Relaxed point defects in SrBi2O4 (C2/m)

Each is one defect in a periodic cell, named by the atoms that it adds and removes. Nearby atoms may have rearranged, and its site needn't be the most stable one. Unless it was free, the lattice is the bulk crystal's, which may come from another functional.

Pb in place of one Bi atom (Bi15O32PbSr8, charge -1), relaxed in r2SCAN+rVV10:
56
Lattice="0.4813 -8.6559 -5.9718 -0.4813 -8.6559 5.9718 -9.1273 -2.164 -6.1495" pbc="T T T"
Sr -3.933 -8.704 -7.602
Pb -7.129 -10.825 -7.396
Bi -7.144 -15.155 -7.22
Bi -7.129 -6.497 -7.224
O -5.061 -10.838 -6.994
O -5.109 -6.484 -6.984
O -7.387 -13.041 -6.56
O -7.361 -4.313 -6.563
O -7.319 -8.607 -6.549
O -1.345 -10.83 -5.543
O -7.49 -15.18 -5.063
O -3.546 -13.007 -5.134
O -7.488 -10.823 -5.057
O -3.546 -8.652 -5.147
O -7.483 -6.462 -5.07
O -7.437 -2.166 -5.09
Bi -1.543 -8.666 -4.869
Sr -4.798 -10.825 -4.568
Sr -4.776 -15.154 -4.505
Bi -7.846 -12.948 -4.485
Bi -7.83 -8.698 -4.485
Sr -4.752 -6.49 -4.522
Bi -7.818 -4.321 -4.452
Bi -7.833 -17.331 -4.45
O -5.973 -17.307 -3.58
O -6.001 -12.99 -3.563
O -5.988 -8.661 -3.56
O -5.955 -4.347 -3.591
O -3.111 -15.141 -2.608
O -3.111 -10.835 -2.625
O -3.116 -6.499 -2.608
O -3.076 -2.175 -2.642
Bi -1.286 -15.163 -1.664
Sr -4.371 -12.982 -1.669
Bi -1.286 -10.803 -1.669
Sr -4.385 -8.658 -1.652
Bi -1.293 -6.511 -1.654
Bi -1.275 -2.182 -1.653
Sr -4.409 -4.307 -1.623
Bi -7.595 -10.827 -1.273
O -1.599 -12.989 -1.053
O -1.711 -8.66 -1.054
O -1.646 -17.328 -1.049
O -5.582 -10.826 -1.009
O -5.604 -6.499 -0.998
O -1.647 -4.34 -1.039
O -7.851 -8.676 -0.588
O -1.816 -15.157 0.422
O -1.835 -10.823 0.414
O -1.815 -6.502 0.436
O -4.009 -12.992 0.787
O -4.042 -8.657 0.821
Bi -2.007 -12.983 1.091
Bi -2.038 -8.665 1.104
Bi -2.025 -4.339 1.115
Sr -5.227 -10.832 1.457

Pb in place of one Bi atom (Bi15O32PbSr8, charge +1), loosely relaxed in r2SCAN+rVV10:
56
Lattice="0.4813 -8.6559 -5.9718 -0.4813 -8.6559 5.9718 -9.1273 -2.164 -6.1495" pbc="T T T"
Sr -3.898 -8.487 -7.629
Bi -6.89 -10.846 -7.372
Bi -7.125 -6.555 -7.372
Bi -7.1 -15.129 -7.272
O -4.84 -10.829 -7.214
O -5.132 -6.371 -7.003
O -8.159 -4.338 -6.869
O -7.091 -8.652 -6.655
O -7.078 -12.976 -6.598
O -3.553 -13.036 -5.184
O -7.22 -10.793 -5.199
O -1.445 -10.813 -5.242
O -3.557 -8.585 -5.21
O -7.456 -6.432 -5.231
O -7.536 -15.13 -5.129
O -7.588 -2.251 -5.15
Bi -1.577 -8.534 -4.773
Sr -4.604 -10.816 -4.609
Bi -7.738 -8.693 -4.598
Bi -7.895 -17.282 -4.524
Sr -4.753 -15.154 -4.502
Bi -7.753 -12.913 -4.547
Sr -4.764 -6.469 -4.526
Bi -8.004 -4.378 -4.518
O -6.11 -17.295 -3.499
O -5.973 -13.011 -3.544
O -5.987 -8.611 -3.546
O -6.167 -4.342 -3.541
O -3.086 -15.146 -2.597
O -3.112 -6.517 -2.595
O -3.218 -10.803 -2.541
Bi -1.33 -10.803 -1.731
Bi -1.282 -15.059 -1.603
Sr -4.356 -12.934 -1.606
Sr -4.44 -8.732 -1.557
Bi -1.317 -6.598 -1.588
Sr -4.384 -4.501 -1.648
Bi -7.699 -10.775 -1.315
Pb -1.243 -2.164 -1.292
O -1.698 -12.945 -1.041
O -1.742 -8.694 -1.027
O -5.581 -6.548 -0.987
O -1.534 -17.325 -0.933
O -5.718 -10.939 -0.904
O -1.564 -4.307 -0.948
O -7.762 -8.666 -0.603
O -1.871 -15.096 0.446
O -1.705 -10.819 0.372
O -1.93 -6.537 0.45
O -4.051 -12.9 0.93
O -4.077 -8.77 0.942
Bi -2.029 -12.852 1.197
Bi -2.061 -8.803 1.218
Bi -2.052 -4.452 1.189
Sr -5.347 -10.85 1.54
O -2.796 -10.783 2.92

Pb in place of one Bi atom (Bi15O32PbSr8, atomic moments summing to 0.8 μB), loosely relaxed in r2SCAN+rVV10:
56
Lattice="0.4813 -8.6559 -5.9718 -0.4813 -8.6559 5.9718 -9.1273 -2.164 -6.1495" pbc="T T T"
Sr -3.867 -8.651 -7.635
Bi -7.126 -15.155 -7.267
Bi -7.128 -6.484 -7.262
Pb -7.072 -10.822 -7.213
O -5.019 -10.824 -7.015
O -5.123 -6.536 -6.969
O -7.496 -12.976 -6.603
O -7.487 -8.665 -6.6
O -7.269 -4.333 -6.564
O -1.285 -10.818 -5.532
O -3.539 -12.962 -5.163
O -3.542 -8.669 -5.163
O -7.511 -15.121 -5.124
O -7.527 -6.518 -5.12
O -7.514 -2.162 -5.097
O -7.38 -10.821 -4.982
Bi -1.536 -8.654 -4.867
Bi -7.823 -17.294 -4.488
Sr -4.739 -15.136 -4.521
Bi -7.859 -12.956 -4.457
Sr -4.739 -10.82 -4.519
Bi -7.863 -8.689 -4.456
Sr -4.749 -6.502 -4.517
Bi -7.823 -4.34 -4.483
O -5.986 -17.285 -3.578
O -6.011 -13.04 -3.556
O -6.018 -8.602 -3.55
O -5.986 -4.355 -3.573
O -3.121 -15.133 -2.595
O -3.148 -10.814 -2.587
O -3.124 -6.513 -2.606
O -3.067 -2.164 -2.635
Bi -1.292 -15.141 -1.657
Bi -1.305 -10.822 -1.671
Bi -1.293 -6.502 -1.667
Sr -4.34 -4.339 -1.665
Bi -1.261 -2.161 -1.655
Sr -4.398 -12.988 -1.632
Sr -4.393 -8.649 -1.636
Bi -7.6 -10.82 -1.271
O -1.65 -17.311 -1.05
O -1.636 -4.325 -1.056
O -1.652 -12.987 -1.047
O -5.595 -10.818 -1
O -1.636 -8.66 -1.05
O -5.602 -6.449 -0.999
O -7.763 -8.652 -0.601
O -1.795 -15.147 0.435
O -1.835 -10.819 0.415
O -1.849 -6.494 0.412
O -4.026 -12.99 0.824
O -4.027 -8.659 0.823
Bi -2.019 -12.974 1.106
Bi -2.022 -8.662 1.098
Bi -2.012 -4.334 1.094
Sr -5.224 -10.823 1.463

Ca in place of one Bi atom (Bi15CaO32Sr8, charge -1), loosely relaxed in r2SCAN+rVV10:
56
Lattice="0.4813 -8.6559 -5.9718 -0.4813 -8.6559 5.9718 -9.1273 -2.164 -6.1495" pbc="T T T"
Sr -3.783 -8.727 -7.676
Bi -7.102 -15.119 -7.264
Bi -7.095 -10.829 -7.274
Bi -7.125 -6.529 -7.298
O -5.088 -10.83 -6.995
O -5.122 -6.466 -6.988
O -7.667 -4.341 -6.713
O -7.347 -12.976 -6.569
O -7.333 -8.67 -6.593
O -1.269 -10.819 -5.283
O -3.489 -12.977 -5.191
O -3.498 -8.656 -5.194
O -7.487 -15.132 -5.106
O -7.461 -10.819 -5.11
O -7.462 -6.489 -5.143
O -7.532 -2.18 -5.132
Bi -1.483 -8.665 -4.854
Bi -7.842 -17.302 -4.505
Sr -4.711 -15.121 -4.532
Bi -7.828 -12.972 -4.478
Sr -4.677 -10.82 -4.54
Bi -7.83 -8.657 -4.501
Sr -4.729 -6.508 -4.532
Bi -7.908 -4.346 -4.524
O -5.975 -12.988 -3.597
O -5.987 -8.651 -3.586
O -6.054 -4.329 -3.59
O -6.031 -17.314 -3.535
O -3.061 -2.157 -2.749
O -3.115 -15.188 -2.578
O -3.128 -6.465 -2.575
O -3.207 -10.811 -2.527
Bi -1.33 -10.817 -1.691
Sr -4.267 -4.26 -1.714
Bi -1.283 -15.131 -1.621
Sr -4.361 -12.992 -1.646
Sr -4.405 -8.662 -1.632
Bi -1.295 -6.518 -1.619
Ca -1.262 -2.166 -1.532
Bi -7.655 -10.805 -1.302
O -1.502 -17.274 -0.998
O -1.709 -12.955 -1.038
O -5.652 -10.882 -1.014
O -1.72 -8.691 -1.031
O -5.581 -6.453 -1.017
O -1.503 -4.37 -1.004
O -7.758 -8.643 -0.61
O -1.751 -10.822 0.424
O -1.774 -15.083 0.468
O -1.789 -6.56 0.471
O -4.058 -12.994 0.811
O -4.076 -8.653 0.806
Bi -1.956 -4.319 1.11
Bi -2.055 -12.939 1.15
Bi -2.072 -8.707 1.153
Sr -5.252 -10.83 1.461

Ca in place of one Bi atom (Bi15CaO32Sr8, charge +1), loosely relaxed in r2SCAN+rVV10:
56
Lattice="0.4813 -8.6559 -5.9718 -0.4813 -8.6559 5.9718 -9.1273 -2.164 -6.1495" pbc="T T T"
Sr -3.882 -8.362 -7.639
Ca -6.674 -10.811 -7.44
Bi -7.115 -15.097 -7.275
O -4.411 -10.821 -7.306
Bi -7.183 -6.551 -7.319
O -5.18 -6.338 -6.973
O -7.139 -12.947 -6.712
O -7.204 -8.671 -6.738
O -8.138 -4.326 -6.725
O -1.456 -10.817 -5.439
O -3.525 -13.06 -5.216
O -6.952 -10.793 -5.176
O -3.545 -8.557 -5.219
O -7.495 -6.474 -5.18
O -7.477 -15.113 -5.124
O -7.643 -2.222 -5.076
Bi -1.56 -8.562 -4.831
Bi -7.654 -12.807 -4.62
Sr -4.489 -10.823 -4.608
Bi -7.682 -8.813 -4.628
Bi -7.9 -17.238 -4.505
Sr -4.769 -15.131 -4.52
Sr -4.81 -6.479 -4.514
Bi -8.028 -4.405 -4.489
O -5.894 -13.032 -3.589
O -5.943 -8.57 -3.567
O -6.119 -17.405 -3.467
O -6.165 -4.288 -3.549
O -3.074 -15.076 -2.61
O -3.08 -6.589 -2.614
O -3.148 -10.803 -2.534
O -3.634 -2.149 -2.169
Bi -1.249 -15.09 -1.651
Sr -4.342 -4.601 -1.684
Sr -4.385 -12.928 -1.605
Bi -1.301 -10.82 -1.625
Sr -4.459 -8.741 -1.583
Bi -1.27 -6.559 -1.637
Bi -1.295 -2.161 -1.464
Bi -7.758 -10.798 -1.257
O -1.588 -17.288 -0.999
O -1.659 -12.97 -1.013
O -1.636 -8.679 -1.002
O -5.592 -6.58 -0.998
O -1.588 -4.35 -1.005
O -5.75 -10.932 -0.93
O -7.839 -8.673 -0.595
O -1.807 -15.111 0.427
O -1.901 -6.532 0.416
O -1.829 -10.821 0.465
O -4.043 -8.729 0.945
O -4.021 -12.936 0.967
Bi -1.994 -12.968 1.144
Bi -2.022 -8.671 1.143
Bi -2.022 -4.427 1.132
Sr -5.387 -10.844 1.494

Ca in place of one Bi atom (Bi15CaO32Sr8, charge +3), loosely relaxed in r2SCAN+rVV10:
56
Lattice="0.4813 -8.6559 -5.9718 -0.4813 -8.6559 5.9718 -9.1273 -2.164 -6.1495" pbc="T T T"
Sr -4.009 -8.477 -7.519
Bi -6.994 -15.097 -7.425
Bi -6.935 -10.923 -7.426
Bi -7.028 -6.597 -7.431
O -4.885 -10.868 -7.299
O -5.125 -6.311 -6.815
O -6.982 -13.002 -6.601
O -6.94 -8.668 -6.612
O -1.585 -6.64 -5.559
O -7.618 -6.44 -5.289
O -7.517 -2.254 -5.251
O -7.414 -15.14 -5.232
O -3.524 -12.856 -5.226
O -7.309 -10.847 -5.231
O -3.732 -8.673 -5.048
Bi -7.914 -4.336 -4.94
O -0.34 -10.832 -4.825
Sr -4.676 -15.138 -4.663
Bi -7.857 -8.784 -4.682
Bi -7.843 -17.21 -4.614
Bi -7.75 -13 -4.586
Sr -4.772 -10.874 -4.57
O -3.681 -4.284 -4.528
Sr -4.949 -6.554 -4.377
Bi -1.865 -8.409 -4.324
O -5.981 -13.032 -3.557
O -6.113 -17.217 -3.509
O -6.253 -8.708 -3.399
O -6.623 -4.419 -3.371
O -2.764 -6.921 -2.864
O -3.18 -15.073 -2.682
O -3.036 -10.703 -2.657
Sr -4.284 -4.378 -1.692
Bi -1.431 -15.163 -1.633
Sr -4.41 -12.98 -1.637
Sr -4.385 -8.774 -1.592
Bi -1.309 -10.894 -1.544
Bi -7.512 -10.658 -1.468
Bi -1.189 -6.585 -1.472
O -1.935 -17.47 -1.324
O -5.435 -6.48 -1.278
Ca -0.959 -2.208 -1.223
O -8.222 -12.987 -1.075
O -5.577 -10.919 -0.955
O -1.472 -8.737 -0.952
O -1.688 -4.325 -1.023
O -1.91 -13.07 -0.942
O -7.496 -8.653 -0.601
O -2.247 -6.559 0.359
O -2.021 -10.903 0.53
O -4.069 -8.755 0.842
Bi -2.043 -4.512 1.131
Bi -2.116 -13.045 1.221
Bi -2.074 -8.764 1.243
Sr -5.378 -10.692 1.506
O -2.872 -9.665 3.484

Ca in place of one Bi atom (Bi15CaO32Sr8, atomic moments summing to 0.8 μB), loosely relaxed in r2SCAN+rVV10:
56
Lattice="0.4813 -8.6559 -5.9718 -0.4813 -8.6559 5.9718 -9.1273 -2.164 -6.1495" pbc="T T T"
Sr -3.862 -8.55 -7.638
Bi -7.107 -15.127 -7.274
Bi -6.978 -10.83 -7.32
Bi -7.138 -6.523 -7.302
O -4.941 -10.83 -7.079
O -5.136 -6.419 -6.971
O -7.773 -4.337 -6.732
O -7.277 -12.971 -6.604
O -7.25 -8.673 -6.623
O -3.502 -12.986 -5.21
O -7.336 -10.818 -5.161
O -1.207 -10.82 -5.248
O -3.515 -8.648 -5.206
O -7.491 -6.497 -5.16
O -7.496 -15.121 -5.122
O -7.572 -2.181 -5.136
Bi -1.505 -8.656 -4.86
Sr -4.651 -10.822 -4.552
Bi -7.878 -17.282 -4.507
Sr -4.729 -15.119 -4.527
Bi -7.785 -12.947 -4.513
Bi -7.794 -8.683 -4.534
Sr -4.751 -6.502 -4.518
Bi -7.951 -4.361 -4.525
O -5.955 -12.992 -3.594
O -5.975 -8.644 -3.579
O -6.079 -4.334 -3.598
O -6.059 -17.313 -3.532
O -3.112 -2.154 -2.671
O -3.117 -15.154 -2.592
O -3.12 -6.507 -2.587
O -3.202 -10.811 -2.512
Bi -1.336 -10.815 -1.652
Sr -4.327 -4.424 -1.69
Bi -1.283 -15.144 -1.644
Sr -4.367 -12.966 -1.622
Sr -4.414 -8.691 -1.612
Bi -1.288 -6.511 -1.638
Ca -1.111 -2.166 -1.421
Bi -7.693 -10.8 -1.311
O -1.543 -17.286 -1.018
O -1.703 -12.967 -1.029
O -5.691 -10.896 -0.987
O -1.71 -8.679 -1.021
O -5.585 -6.493 -1.012
O -1.542 -4.36 -1.029
O -7.766 -8.649 -0.604
O -1.791 -15.1 0.444
O -1.774 -10.821 0.475
O -1.794 -6.544 0.452
O -4.039 -12.955 0.882
O -4.066 -8.692 0.867
Bi -2.02 -12.982 1.133
Bi -2.046 -8.661 1.132
Bi -1.976 -4.331 1.099
Sr -5.386 -10.839 1.446

Ca in place of one Bi atom (Bi15CaO32Sr8, charge +2, atomic moments summing to 0.9 μB), loosely relaxed in r2SCAN+rVV10:
56
Lattice="0.4813 -8.6559 -5.9718 -0.4813 -8.6559 5.9718 -9.1273 -2.164 -6.1495" pbc="T T T"
O -5.768 -8.97 -9.298
Sr -3.846 -8.357 -7.697
Ca -6.639 -10.809 -7.532
Bi -7.104 -15.124 -7.265
O -4.353 -10.82 -7.281
Bi -7.156 -6.581 -7.295
O -5.143 -6.349 -7.032
O -8.133 -4.337 -6.763
O -7.198 -12.955 -6.723
O -7.147 -8.677 -6.677
O -1.412 -10.814 -5.45
O -3.518 -8.563 -5.281
O -3.559 -12.996 -5.233
O -7.007 -10.804 -5.195
O -7.4 -15.119 -5.091
O -7.397 -6.433 -5.149
O -7.784 -2.222 -5.13
Bi -1.536 -8.564 -4.852
Bi -7.619 -12.822 -4.651
Sr -4.707 -15.1 -4.56
Sr -4.506 -10.76 -4.586
Bi -7.671 -8.806 -4.604
Sr -4.757 -6.541 -4.55
Bi -7.919 -17.272 -4.501
Bi -8.055 -4.395 -4.484
O -5.829 -12.999 -3.641
O -5.902 -8.621 -3.58
O -6.275 -4.096 -3.415
O -3.026 -15.061 -2.657
O -3.07 -6.604 -2.649
O -3.163 -10.797 -2.51
O -3.666 -2.149 -2.185
Sr -4.311 -4.602 -1.735
Bi -1.23 -15.062 -1.646
Sr -4.358 -12.924 -1.589
Bi -1.314 -10.801 -1.593
Bi -1.299 -6.583 -1.613
Sr -4.479 -8.753 -1.549
Bi -1.207 -2.169 -1.456
Bi -7.795 -10.79 -1.276
O -1.541 -17.288 -1.023
O -1.687 -12.951 -0.991
O -1.728 -8.68 -0.969
O -5.573 -6.548 -1.027
O -1.603 -4.349 -1.007
O -5.796 -10.989 -0.94
O -7.705 -8.679 -0.55
O -1.833 -15.109 0.413
O -2.031 -6.519 0.408
O -1.768 -10.812 0.527
O -4.043 -12.933 1.009
O -4.09 -8.751 1.01
Bi -2.048 -4.413 1.131
Bi -2.007 -12.975 1.168
Bi -2.061 -8.648 1.179
Sr -5.42 -10.859 1.467

Fe in place of one Bi atom (Bi15FeO32Sr8, charge -1, atomic moments summing to 3.9 μB), loosely relaxed in r2SCAN+rVV10:
56
Lattice="0.4813 -8.6559 -5.9718 -0.4813 -8.6559 5.9718 -9.1273 -2.164 -6.1495" pbc="T T T"
Sr -3.87 -8.691 -7.624
Bi -7.116 -15.149 -7.259
Bi -7.12 -10.821 -7.251
Bi -7.124 -6.462 -7.253
O -5.109 -10.819 -6.965
O -5.113 -6.553 -6.995
O -7.372 -12.984 -6.584
O -7.366 -8.657 -6.593
O -7.078 -4.331 -6.519
O -1.069 -10.822 -5.4
O -7.479 -15.144 -5.104
O -3.519 -12.935 -5.118
O -7.477 -10.823 -5.095
O -3.51 -8.711 -5.126
O -7.5 -6.498 -5.108
O -7.494 -2.158 -5.11
Bi -1.481 -8.695 -4.869
Bi -7.827 -17.313 -4.497
Sr -4.717 -15.144 -4.524
Bi -7.877 -12.992 -4.483
Sr -4.769 -10.818 -4.494
Bi -7.85 -8.65 -4.496
Sr -4.713 -6.493 -4.543
Bi -7.796 -4.326 -4.492
O -5.979 -17.325 -3.597
O -6.01 -8.625 -3.577
O -6.043 -13.001 -3.55
O -5.968 -4.333 -3.538
O -3.042 -2.168 -2.725
O -3.156 -15.166 -2.573
O -3.158 -10.831 -2.573
O -3.15 -6.461 -2.586
Bi -1.318 -15.233 -1.656
Sr -4.402 -12.997 -1.651
Bi -1.295 -10.825 -1.717
Sr -4.362 -8.637 -1.664
Bi -1.315 -6.404 -1.657
Sr -4.346 -4.303 -1.643
Fe -1.843 -2.166 -1.362
Bi -7.61 -10.853 -1.286
O -1.674 -17.436 -1.05
O -1.582 -13.008 -1.079
O -5.596 -10.777 -1.052
O -1.59 -8.635 -1.085
O -5.591 -6.478 -0.996
O -1.677 -4.209 -1.047
O -7.833 -8.658 -0.625
O -1.817 -15.159 0.42
O -1.831 -10.821 0.357
O -1.814 -6.48 0.42
O -4.003 -12.997 0.773
O -4.002 -8.642 0.783
Bi -1.997 -12.957 1.082
Bi -1.995 -8.686 1.079
Bi -1.968 -4.292 1.108
Sr -5.184 -10.826 1.424

Fe in place of one Bi atom (Bi15FeO32Sr8, charge +1, atomic moments summing to 3.8 μB), loosely relaxed in r2SCAN+rVV10:
56
Lattice="0.4813 -8.6559 -5.9718 -0.4813 -8.6559 5.9718 -9.1273 -2.164 -6.1495" pbc="T T T"
Sr -3.943 -8.559 -7.608
Bi -7.122 -15.162 -7.264
Bi -7.009 -10.826 -7.3
Bi -7.136 -6.465 -7.275
O -4.976 -10.819 -7.062
O -1.158 -8.999 -6.977
O -5.119 -6.465 -7.002
O -7.237 -12.987 -6.603
O -7.259 -8.66 -6.627
O -7.272 -4.323 -6.585
O -1.757 -10.825 -5.358
O -7.474 -15.144 -5.111
O -3.565 -13.068 -5.146
O -7.349 -10.821 -5.149
O -3.564 -8.574 -5.141
O -7.491 -6.498 -5.125
O -7.487 -2.159 -5.107
Bi -1.581 -8.627 -4.805
Sr -4.679 -10.822 -4.56
Bi -7.834 -17.312 -4.491
Sr -4.768 -15.183 -4.523
Bi -7.798 -12.96 -4.517
Bi -7.785 -8.681 -4.535
Sr -4.767 -6.457 -4.533
Bi -7.834 -4.326 -4.52
O -5.983 -17.332 -3.591
O -5.986 -12.987 -3.561
O -5.978 -8.645 -3.575
O -6.015 -4.321 -3.564
O -3.096 -15.17 -2.599
O -3.105 -10.828 -2.58
O -3.087 -6.454 -2.604
O -2.819 -2.181 -2.641
Bi -1.274 -15.184 -1.665
Bi -1.255 -10.822 -1.7
Sr -4.385 -8.676 -1.654
Bi -1.27 -6.452 -1.663
Sr -4.41 -12.963 -1.642
Sr -4.432 -4.429 -1.635
Bi -7.606 -10.829 -1.292
Fe -1.926 -2.172 -1.164
O -1.536 -13.041 -1.088
O -1.54 -8.603 -1.096
O -5.597 -10.795 -0.983
O -5.589 -6.546 -1.017
O -1.625 -3.997 -0.997
O -7.889 -8.659 -0.625
O -1.844 -15.224 0.377
O -1.804 -10.821 0.365
O -1.847 -6.419 0.377
O -3.977 -12.959 0.818
O -3.967 -8.68 0.819
Bi -1.97 -12.965 1.079
Bi -1.962 -8.672 1.071
Bi -2.065 -4.364 1.177
Sr -5.213 -10.816 1.458

Fe in place of one Bi atom (Bi15FeO32Sr8, charge +3, atomic moments summing to 1.9 μB), loosely relaxed in r2SCAN+rVV10:
56
Lattice="0.4813 -8.6559 -5.9718 -0.4813 -8.6559 5.9718 -9.1273 -2.164 -6.1495" pbc="T T T"
Sr -3.805 -8.648 -7.571
Bi -6.897 -6.513 -7.547
Bi -7.023 -15.162 -7.189
Bi -6.922 -10.837 -7.217
O -4.916 -10.796 -6.919
O -1.151 -8.919 -6.922
O -7.01 -8.566 -6.657
O -6.958 -13.004 -6.427
O -1.531 -10.827 -5.454
O -7.284 -6.082 -5.447
O -7.312 -2.589 -5.426
O -7.569 -15.261 -5.057
O -7.419 -10.725 -5.069
O -3.549 -8.592 -5.084
O -3.705 -12.986 -4.83
Bi -1.552 -8.62 -4.776
Bi -7.759 -8.553 -4.658
Bi -7.804 -17.421 -4.576
Sr -4.66 -6.391 -4.589
Bi -7.943 -12.979 -4.509
Sr -4.73 -15.286 -4.41
Sr -4.713 -10.687 -4.439
Bi -7.814 -4.35 -4.317
O -6.034 -17.435 -3.541
O -6.066 -8.517 -3.516
O -5.993 -4.314 -3.4
O -6.439 -13.085 -3.086
O -2.904 -15.209 -2.68
O -2.911 -10.763 -2.681
O -3.086 -6.4 -2.609
O -2.742 -2.173 -2.387
Sr -4.185 -12.97 -1.777
Bi -1.165 -15.214 -1.612
Bi -1.168 -10.746 -1.611
Sr -4.282 -8.589 -1.631
Bi -1.313 -6.356 -1.6
Bi -7.435 -10.773 -1.542
Sr -4.441 -4.423 -1.426
O -5.399 -15.114 -1.17
O -5.446 -10.826 -1.179
Fe -1.606 -2.203 -1.182
O -1.469 -13.023 -1.073
O -1.561 -8.553 -1.03
O -5.522 -6.58 -0.855
O -1.805 -4.102 -0.893
O -7.641 -8.777 -0.643
O -1.84 -15.218 0.405
O -1.813 -10.793 0.429
O -2.066 -6.397 0.401
O -3.958 -12.935 0.72
O -3.991 -8.739 0.897
Bi -1.955 -12.966 1.066
Bi -1.982 -8.613 1.129
Sr -5.189 -10.879 1.333
Bi -2.155 -4.377 1.288
O -0.536 -10.928 4.282

Fe in place of one Bi atom (Bi15FeO32Sr8, charge -3, atomic moments summing to 3.9 μB), loosely relaxed in r2SCAN+rVV10:
56
Lattice="0.4813 -8.6559 -5.9718 -0.4813 -8.6559 5.9718 -9.1273 -2.164 -6.1495" pbc="T T T"
Sr -3.963 -8.724 -7.61
Bi -7.174 -15.054 -7.193
Bi -7.165 -6.594 -7.2
O -5.151 -10.827 -6.974
O -5.129 -6.512 -6.988
Fe -6.97 -10.821 -6.666
O -7.467 -4.361 -6.61
O -7.397 -12.826 -6.494
O -7.38 -8.818 -6.494
O -1.237 -10.821 -5.613
O -3.512 -13.005 -5.151
O -7.476 -15.141 -5.053
O -3.515 -8.64 -5.148
O -7.469 -6.504 -5.062
O -7.441 -2.17 -5.115
O -7.884 -10.821 -4.852
Bi -1.474 -8.651 -4.937
Sr -4.768 -15.151 -4.512
Sr -4.696 -10.819 -4.52
Sr -4.749 -6.494 -4.515
Bi -7.856 -17.327 -4.441
Bi -7.913 -12.975 -4.385
Bi -7.908 -8.666 -4.388
Bi -7.842 -4.325 -4.444
O -5.937 -4.381 -3.65
O -5.959 -17.274 -3.632
O -6.002 -12.902 -3.557
O -5.998 -8.741 -3.56
O -3.197 -15.122 -2.584
O -3.129 -10.823 -2.595
O -3.166 -6.471 -2.592
O -3.179 -2.181 -2.607
Bi -1.279 -15.143 -1.802
Bi -1.223 -10.762 -1.76
Bi -1.253 -6.518 -1.781
Bi -1.277 -2.17 -1.782
Sr -4.359 -12.98 -1.664
Sr -4.371 -8.65 -1.646
Sr -4.434 -4.274 -1.638
Bi -7.611 -10.822 -1.289
O -1.66 -17.316 -1.127
O -1.588 -12.97 -1.117
O -1.744 -8.649 -1.108
O -1.61 -4.337 -1.107
O -5.586 -10.824 -0.993
O -5.615 -6.474 -1.016
O -7.933 -8.631 -0.631
O -1.67 -15.144 0.351
O -1.634 -10.81 0.386
O -1.635 -6.492 0.38
O -3.985 -12.985 0.778
O -4.012 -8.651 0.809
Bi -1.949 -12.99 1.04
Bi -1.963 -8.65 1.07
Bi -1.952 -4.339 1.05
Sr -5.252 -10.818 1.457

Fe in place of one Bi atom (Bi15FeO32Sr8, charge -2, atomic moments summing to 3.3 μB), loosely relaxed in r2SCAN+rVV10:
56
Lattice="0.4813 -8.6559 -5.9718 -0.4813 -8.6559 5.9718 -9.1273 -2.164 -6.1495" pbc="T T T"
Sr -3.99 -8.726 -7.599
Bi -7.158 -15.062 -7.198
Bi -7.162 -6.584 -7.199
O -5.166 -10.822 -6.962
O -5.132 -6.499 -7.003
Fe -6.979 -10.816 -6.649
O -7.438 -4.355 -6.622
O -7.343 -12.84 -6.497
O -7.348 -8.798 -6.501
O -1.342 -10.82 -5.587
O -7.426 -15.142 -5.052
O -3.525 -13.029 -5.137
O -3.518 -8.616 -5.139
O -7.449 -6.496 -5.057
O -7.417 -2.166 -5.134
O -8.152 -10.82 -4.998
Bi -1.493 -8.648 -4.91
Bi -7.81 -17.332 -4.475
Sr -4.737 -15.188 -4.538
Sr -4.641 -10.819 -4.535
Sr -4.739 -6.477 -4.523
Bi -7.805 -4.306 -4.471
Bi -7.924 -12.961 -4.422
Bi -7.917 -8.677 -4.42
O -5.916 -4.366 -3.667
O -5.931 -17.285 -3.646
O -6.029 -8.841 -3.568
O -6.055 -12.764 -3.538
O -3.168 -15.129 -2.59
O -3.073 -10.832 -2.607
O -3.134 -6.476 -2.605
O -3.17 -2.18 -2.597
Bi -1.281 -15.158 -1.752
Sr -4.367 -12.981 -1.686
Bi -1.211 -10.774 -1.701
Sr -4.366 -8.659 -1.667
Bi -1.262 -6.507 -1.724
Bi -1.301 -2.172 -1.723
Sr -4.465 -4.263 -1.63
Bi -7.56 -10.828 -1.319
O -1.663 -17.32 -1.089
O -1.561 -12.98 -1.093
O -1.713 -8.65 -1.089
O -1.625 -4.334 -1.073
O -5.552 -10.827 -0.991
O -5.605 -6.486 -1.048
O -7.893 -8.63 -0.647
O -1.712 -15.151 0.379
O -1.689 -10.817 0.409
O -1.687 -6.491 0.411
O -3.975 -12.997 0.757
O -4.005 -8.646 0.769
Bi -1.959 -12.999 1.057
Bi -1.964 -8.649 1.085
Bi -1.979 -4.337 1.08
Sr -5.218 -10.812 1.442
